Relaxed structures: Pm-3m CoAl(110) on P-31m Li2ZrF6(10-10)

6 cells of CoAl(110) on 3 of Li2ZrF6(10-10), with [1-11] along [1-210]; the film is strained by +0.5% and +0.2% in the plane and +0.0% along its normal. The learned potential PET-MAD placed the film on the substrate, for up to three pairs of terminations. DFT then relaxed up to 6 Å on each side of the interface, with the rest of the substrate held and the rest of the film rigid, and the same atoms of each slab alone.

The strained slab of Pm-3m CoAl(110) alone (36 Al and 36 Co atoms), relaxed in r2SCAN+rVV10:
72
Lattice="0 4.9053 0 -13.8316 0 0 0 0 24" pbc="T T F"
Al -10.369 0.903 6.93
Al -3.453 0.903 6.931
Al -12.674 2.538 6.931
Al -5.759 2.538 6.931
Al -8.064 4.173 6.931
Al -1.148 4.173 6.931
Co -12.675 0.086 7.105
Co -5.758 0.085 7.105
Co -8.064 1.721 7.105
Co -1.148 1.72 7.105
Co -10.369 3.356 7.105
Co -3.454 3.356 7.105
Co -9.217 0.085 9.035
Co -2.301 0.085 9.035
Al -13.828 0.902 9.003
Al -6.912 0.902 9.003
Co -11.522 1.72 9.035
Co -4.607 1.72 9.035
Al -9.217 2.537 9.003
Al -2.301 2.537 9.003
Co -13.828 3.355 9.035
Co -6.912 3.355 9.035
Al -11.522 4.172 9.003
Al -4.607 4.172 9.003
Co -12.675 0.084 11.009
Co -5.759 0.084 11.009
Al -10.37 0.902 10.998
Al -3.454 0.902 10.998
Co -8.065 1.719 11.009
Co -1.149 1.719 11.009
Al -12.675 2.537 10.998
Al -5.759 2.537 10.998
Co -10.37 3.354 11.009
Co -3.454 3.354 11.009
Al -8.065 4.172 10.998
Al -1.149 4.172 10.998
Co -9.217 0.084 12.988
Co -2.301 0.084 12.988
Al -13.829 0.901 12.997
Al -6.913 0.901 12.997
Co -11.522 1.719 12.988
Co -4.606 1.719 12.988
Al -9.219 2.536 12.997
Al -2.303 2.536 12.997
Co -13.827 3.354 12.988
Co -6.912 3.354 12.988
Al -11.524 4.171 12.997
Al -4.608 4.171 12.997
Co -12.676 0.083 14.944
Co -5.761 0.083 14.944
Co -8.066 1.718 14.944
Co -1.15 1.718 14.944
Co -10.371 3.353 14.944
Co -3.455 3.353 14.944
Al -10.372 0.901 14.986
Al -3.456 0.901 14.986
Al -12.677 2.536 14.986
Al -5.761 2.536 14.986
Al -8.066 4.171 14.986
Al -1.151 4.171 14.986
Co -9.215 0.087 16.875
Co -2.299 0.087 16.875
Co -11.52 1.722 16.875
Co -4.604 1.722 16.875
Co -13.825 3.357 16.875
Co -6.91 3.357 16.875
Al -13.826 0.906 17.027
Al -6.91 0.906 17.027
Al -9.216 2.541 17.027
Al -2.3 2.541 17.027
Al -11.521 4.176 17.027
Al -4.605 4.176 17.027
